Relaxed point defects in Nb9Sn11Ni11 (C2)

Each is one defect in a periodic cell, named by the atoms that it adds and removes. Nearby atoms may have rearranged, and its site needn't be the most stable one. Unless it was free, the lattice is the bulk crystal's, which may come from another functional.

One interstitial H atom (HNb18Ni22Sn22), relaxed in r2SCAN with the lattice free:
63
Lattice="-6.6204 2.9872 0.0032 -6.6076 -8.9331 -0.0002 -3.9513 -23.8322 14.5953" pbc="T T T"
Ni -8.63 -4.425 0.661
Ni -2.009 -1.45 0.656
Nb -10.531 -8.92 1.304
Nb -3.93 -5.949 1.33
Sn -10.637 -5.948 1.464
Sn -4.025 -2.972 1.452
Ni -5.961 -7.336 1.882
Ni -5.99 -1.395 1.858
Nb -7.936 -11.947 2.644
Sn -7.724 -8.983 2.722
Nb -7.942 -5.99 2.673
Sn -7.751 -3.028 2.718
Ni -9.794 -7.602 3.265
Ni -3.17 -4.595 3.266
Sn -11.854 -9.102 3.942
Sn -5.287 -5.954 3.98
Ni -14.028 -13.535 4.685
Ni -7.333 -10.547 4.688
Sn -2.861 -8.981 5.242
Nb -9.263 -14.916 5.317
Sn -9.411 -11.951 5.257
H -5.884 -10.511 5.25
Nb -9.266 -8.942 5.322
Ni -11.204 -16.239 6.109
Ni -4.558 -13.292 6.108
Sn -6.542 -14.856 6.441
Sn -6.587 -8.835 6.524
Nb -13.237 -14.841 6.621
Nb -6.579 -11.899 6.639
Ni -8.609 -19.349 7.297
Ni -8.577 -13.401 7.289
Nb -10.554 -17.843 7.971
Nb -3.934 -14.881 7.971
Sn -10.62 -20.814 8.163
Sn -10.629 -14.848 8.151
Ni -12.588 -19.226 8.495
Ni -5.975 -16.249 8.484
Sn -14.331 -20.896 9.343
Nb -7.916 -20.879 9.293
Sn -7.717 -17.919 9.341
Nb -7.914 -14.918 9.27
Ni -9.763 -22.486 9.909
Ni -9.77 -16.521 9.903
Sn -11.895 -23.835 10.61
Sn -11.901 -17.868 10.616
Ni -14.008 -22.478 11.323
Ni -7.397 -19.501 11.328
Sn -9.446 -26.856 11.86
Nb -9.242 -23.862 11.916
Sn -9.457 -20.895 11.87
Nb -9.251 -17.896 11.918
Ni -11.218 -25.215 12.704
Ni -4.603 -22.235 12.706
Sn -13.167 -26.801 13.132
Sn -6.542 -23.83 13.116
Nb -13.254 -23.817 13.26
Nb -6.642 -20.844 13.263
Ni -8.556 -28.26 13.923
Ni -8.556 -22.298 13.923
Nb -10.559 -32.699 14.589
Sn -10.567 -29.684 14.592
Nb -10.571 -26.747 14.582
Sn -10.569 -23.72 14.579
